Relaxed surfaces of NiB (Cmcm)

Miller indices refer to the conventional cell with roughly a = 2.9 Å, b = 7.3 Å, c = 3.0 Å. A slab's termination, or an adsorbate's site, needn't be the most stable one. Unless it was free, the lattice is the bulk crystal's, which may come from another functional.

A (111) slab with N added as an adsorbate (30 B, 1 N and 30 Ni atoms), relaxed in r2SCAN with the first 30 atoms held:
61
Lattice="-5.0157 4.0156 0 -6.7868 -4.0156 0 0 0 22.7068" pbc="T T F"
B -10.795 -0.217 5.814
B -6.861 -0.217 5.814
B -2.926 -0.217 5.814
Ni -5.837 -2.155 5.984
Ni -6.918 1.86 5.984
Ni -2.984 1.86 5.984
B -7.822 -1.602 6.277
B -3.888 -1.602 6.277
Ni -8.882 0.239 6.297
Ni -4.948 0.239 6.297
Ni -1.013 0.239 6.297
B -4.969 2.413 6.277
B -6.904 -2.429 7.675
B -7.985 1.586 7.675
B -4.051 1.586 7.675
Ni -10.823 -0.285 7.931
Ni -6.889 -0.285 7.931
Ni -2.955 -0.285 7.931
Ni -8.86 -1.901 8.321
Ni -4.925 -1.901 8.321
Ni -6.007 2.115 8.321
B -8.884 0.241 8.465
B -4.95 0.241 8.465
B -1.015 0.241 8.465
B -7.952 -0.596 9.746
B -4.018 -0.596 9.746
B -5.099 3.419 9.746
Ni -6.874 -2.468 9.871
Ni -7.956 1.548 9.871
Ni -4.021 1.548 9.871
Ni -9.937 -0.074 10.346
Ni -6.017 -0.086 10.336
Ni -2.075 -0.085 10.315
B -8.858 -1.949 10.454
B -4.946 -1.946 10.477
B -6.012 2.055 10.465
B -7.916 -2.801 11.718
B -5.068 1.205 11.749
B -9.023 1.258 11.763
Ni -7.957 -0.652 11.907
Ni -4.027 -0.644 11.882
Ni -5.102 3.346 11.878
Ni -5.992 -2.265 12.297
Ni -7.067 1.738 12.282
Ni -3.125 1.751 12.256
B -5.984 -0.159 12.514
B -9.928 -0.107 12.51
B -2.042 -0.135 12.483
Ni -7.954 -2.8 13.844
Ni -8.959 1.177 13.836
B -8.959 -0.907 13.926
Ni -5.035 1.243 13.902
B -6.153 3.07 13.897
Ni -10.965 -0.407 14.204
Ni -7.02 -0.331 14.228
Ni -3.05 -0.322 14.265
B -7.081 1.692 14.404
B -3.125 1.726 14.366
B -6.154 -2.484 14.712
B -4.864 -0.528 14.914
N -5.748 -1.4 15.46

A (111) slab with O added as an adsorbate (30 B, 30 Ni and 1 O atoms), relaxed in r2SCAN with the first 30 atoms held:
61
Lattice="-5.0157 4.0156 0 -6.7868 -4.0156 0 0 0 22.7068" pbc="T T F"
B -10.795 -0.217 5.814
B -6.861 -0.217 5.814
B -2.926 -0.217 5.814
Ni -5.837 -2.155 5.984
Ni -6.918 1.86 5.984
Ni -2.984 1.86 5.984
B -7.822 -1.602 6.277
B -3.888 -1.602 6.277
Ni -8.882 0.239 6.297
Ni -4.948 0.239 6.297
Ni -1.013 0.239 6.297
B -4.969 2.413 6.277
B -6.904 -2.429 7.675
B -7.985 1.586 7.675
B -4.051 1.586 7.675
Ni -10.823 -0.285 7.931
Ni -6.889 -0.285 7.931
Ni -2.955 -0.285 7.931
Ni -8.86 -1.901 8.321
Ni -4.925 -1.901 8.321
Ni -6.007 2.115 8.321
B -8.884 0.241 8.465
B -4.95 0.241 8.465
B -1.015 0.241 8.465
B -7.952 -0.596 9.746
B -4.018 -0.596 9.746
B -5.099 3.419 9.746
Ni -6.874 -2.468 9.871
Ni -7.956 1.548 9.871
Ni -4.021 1.548 9.871
Ni -9.95 -0.082 10.334
Ni -6.008 -0.086 10.329
Ni -2.076 -0.073 10.345
B -8.859 -1.952 10.462
B -4.944 -1.956 10.467
B -6.004 2.072 10.46
B -9.018 1.221 11.736
B -5.074 1.215 11.723
B -7.913 -2.779 11.758
Ni -7.958 -0.662 11.895
Ni -4.027 -0.671 11.89
Ni -5.101 3.383 11.918
Ni -7.059 1.744 12.236
Ni -3.148 1.75 12.244
Ni -5.98 -2.26 12.338
B -9.935 -0.119 12.53
B -5.97 -0.128 12.517
B -2.055 -0.123 12.519
Ni -8.981 1.243 13.833
B -6.146 3.027 13.847
Ni -7.977 -2.844 13.883
B -8.969 -0.95 13.876
B -5.071 -0.93 13.945
Ni -5.076 1.219 13.885
Ni -3.102 -0.407 14.217
Ni -7.055 -0.314 14.181
Ni -10.94 -0.518 14.264
B -7.1 1.69 14.385
B -3.167 1.679 14.376
B -5.903 -2.151 14.765
O -6.55 -2.967 15.536

A (111) slab with O added as an adsorbate (30 B, 30 Ni and 1 O atoms), relaxed in r2SCAN with the first 30 atoms held:
61
Lattice="-5.0157 4.0156 0 -6.7868 -4.0156 0 0 0 22.7068" pbc="T T F"
B -10.795 -0.217 5.814
B -6.861 -0.217 5.814
B -2.926 -0.217 5.814
Ni -5.837 -2.155 5.984
Ni -6.918 1.86 5.984
Ni -2.984 1.86 5.984
B -7.822 -1.602 6.277
B -3.888 -1.602 6.277
Ni -8.882 0.239 6.297
Ni -4.948 0.239 6.297
Ni -1.013 0.239 6.297
B -4.969 2.413 6.277
B -6.904 -2.429 7.675
B -7.985 1.586 7.675
B -4.051 1.586 7.675
Ni -10.823 -0.285 7.931
Ni -6.889 -0.285 7.931
Ni -2.955 -0.285 7.931
Ni -8.86 -1.901 8.321
Ni -4.925 -1.901 8.321
Ni -6.007 2.115 8.321
B -8.884 0.241 8.465
B -4.95 0.241 8.465
B -1.015 0.241 8.465
B -7.952 -0.596 9.746
B -4.018 -0.596 9.746
B -5.099 3.419 9.746
Ni -6.874 -2.468 9.871
Ni -7.956 1.548 9.871
Ni -4.021 1.548 9.871
Ni -9.943 -0.077 10.328
Ni -6.013 -0.085 10.324
Ni -2.077 -0.071 10.34
B -8.857 -1.953 10.466
B -4.937 -1.95 10.474
B -6.014 2.066 10.458
B -9.012 1.229 11.739
B -5.089 1.218 11.728
B -7.918 -2.783 11.766
Ni -7.949 -0.668 11.916
Ni -4.016 -0.647 11.885
Ni -5.107 3.376 11.884
Ni -3.15 1.767 12.236
Ni -5.973 -2.282 12.335
Ni -7.083 1.748 12.275
B -9.915 -0.116 12.506
B -5.984 -0.13 12.517
B -2.048 -0.12 12.532
B -5.016 -0.933 13.82
Ni -7.957 -2.879 13.913
B -8.975 -0.967 13.869
Ni -9.029 1.204 13.939
Ni -5.057 1.211 13.877
B -6.141 3.01 13.885
Ni -10.937 -0.515 14.168
Ni -7.028 -0.359 14.24
Ni -3.097 -0.436 14.226
B -7.097 1.639 14.4
B -3.148 1.651 14.361
B -5.83 -2.296 14.715
O -6.839 -2.145 15.529

A (111) slab with O added as an adsorbate (30 B, 30 Ni and 1 O atoms), relaxed in r2SCAN with the first 30 atoms held:
61
Lattice="-5.0157 4.0156 0 -6.7868 -4.0156 0 0 0 22.7068" pbc="T T F"
B -10.795 -0.217 5.814
B -6.861 -0.217 5.814
B -2.926 -0.217 5.814
Ni -5.837 -2.155 5.984
Ni -6.918 1.86 5.984
Ni -2.984 1.86 5.984
B -7.822 -1.602 6.277
B -3.888 -1.602 6.277
Ni -8.882 0.239 6.297
Ni -4.948 0.239 6.297
Ni -1.013 0.239 6.297
B -4.969 2.413 6.277
B -6.904 -2.429 7.675
B -7.985 1.586 7.675
B -4.051 1.586 7.675
Ni -10.823 -0.285 7.931
Ni -6.889 -0.285 7.931
Ni -2.955 -0.285 7.931
Ni -8.86 -1.901 8.321
Ni -4.925 -1.901 8.321
Ni -6.007 2.115 8.321
B -8.884 0.241 8.465
B -4.95 0.241 8.465
B -1.015 0.241 8.465
B -7.952 -0.596 9.746
B -4.018 -0.596 9.746
B -5.099 3.419 9.746
Ni -6.874 -2.468 9.871
Ni -7.956 1.548 9.871
Ni -4.021 1.548 9.871
Ni -9.951 -0.087 10.339
Ni -6.005 -0.082 10.308
Ni -2.078 -0.076 10.334
B -8.889 -1.952 10.473
B -4.929 -1.959 10.463
B -6.01 2.064 10.457
B -7.957 -2.763 11.749
B -9.001 1.207 11.744
B -5.072 1.22 11.727
Ni -7.95 -0.649 11.849
Ni -4.018 -0.662 11.881
Ni -5.118 3.364 11.889
Ni -5.987 -2.269 12.257
Ni -7.071 1.742 12.268
Ni -3.155 1.782 12.374
B -9.9 -0.141 12.513
B -5.973 -0.138 12.479
B -2.055 -0.114 12.509
Ni -7.937 -2.793 13.832
B -5.067 -0.949 13.899
Ni -8.984 1.227 13.932
Ni -5.105 1.197 13.866
B -6.119 3.097 13.928
Ni -10.996 -0.26 14.149
Ni -7.018 -0.371 14.244
Ni -3.1 -0.418 14.21
B -6.036 -2.302 14.391
B -7.062 1.714 14.38
B -3.254 1.547 14.614
B -8.867 -0.696 14.704
O -9.688 -1.456 15.528

A (111) slab (30 B and 30 Ni atoms), relaxed in r2SCAN with the first 30 atoms held:
60
Lattice="-5.0157 4.0156 0 -6.7868 -4.0156 0 0 0 22.7068" pbc="T T F"
B -10.795 -0.217 5.814
B -6.861 -0.217 5.814
B -2.926 -0.217 5.814
Ni -5.837 -2.155 5.984
Ni -6.918 1.86 5.984
Ni -2.984 1.86 5.984
B -7.822 -1.602 6.277
B -3.888 -1.602 6.277
Ni -8.882 0.239 6.297
Ni -4.948 0.239 6.297
Ni -1.013 0.239 6.297
B -4.969 2.413 6.277
B -6.904 -2.429 7.675
B -7.985 1.586 7.675
B -4.051 1.586 7.675
Ni -10.823 -0.285 7.931
Ni -6.889 -0.285 7.931
Ni -2.955 -0.285 7.931
Ni -8.86 -1.901 8.321
Ni -4.925 -1.901 8.321
Ni -6.007 2.115 8.321
B -8.884 0.241 8.465
B -4.95 0.241 8.465
B -1.015 0.241 8.465
B -7.952 -0.596 9.746
B -4.018 -0.596 9.746
B -5.099 3.419 9.746
Ni -6.874 -2.468 9.871
Ni -7.956 1.548 9.871
Ni -4.021 1.548 9.871
Ni -9.944 -0.08 10.335
Ni -6.01 -0.081 10.335
Ni -2.075 -0.079 10.336
B -8.864 -1.952 10.461
B -4.931 -1.951 10.462
B -6.011 2.065 10.461
B -7.932 -2.789 11.741
B -9.014 1.227 11.74
B -5.08 1.227 11.739
Ni -7.956 -0.647 11.886
Ni -4.02 -0.647 11.887
Ni -5.102 3.37 11.887
Ni -5.994 -2.263 12.28
Ni -7.074 1.752 12.275
Ni -3.139 1.753 12.274
B -9.912 -0.118 12.53
B -5.977 -0.118 12.531
B -2.04 -0.118 12.535
Ni -7.932 -2.786 13.918
B -8.99 -0.943 13.933
B -5.056 -0.945 13.931
Ni -9.012 1.231 13.907
Ni -5.078 1.23 13.91
B -6.138 3.072 13.933
Ni -10.974 -0.392 14.225
Ni -7.041 -0.392 14.222
Ni -3.107 -0.39 14.226
B -6.017 -2.333 14.394
B -7.097 1.684 14.394
B -3.166 1.685 14.396
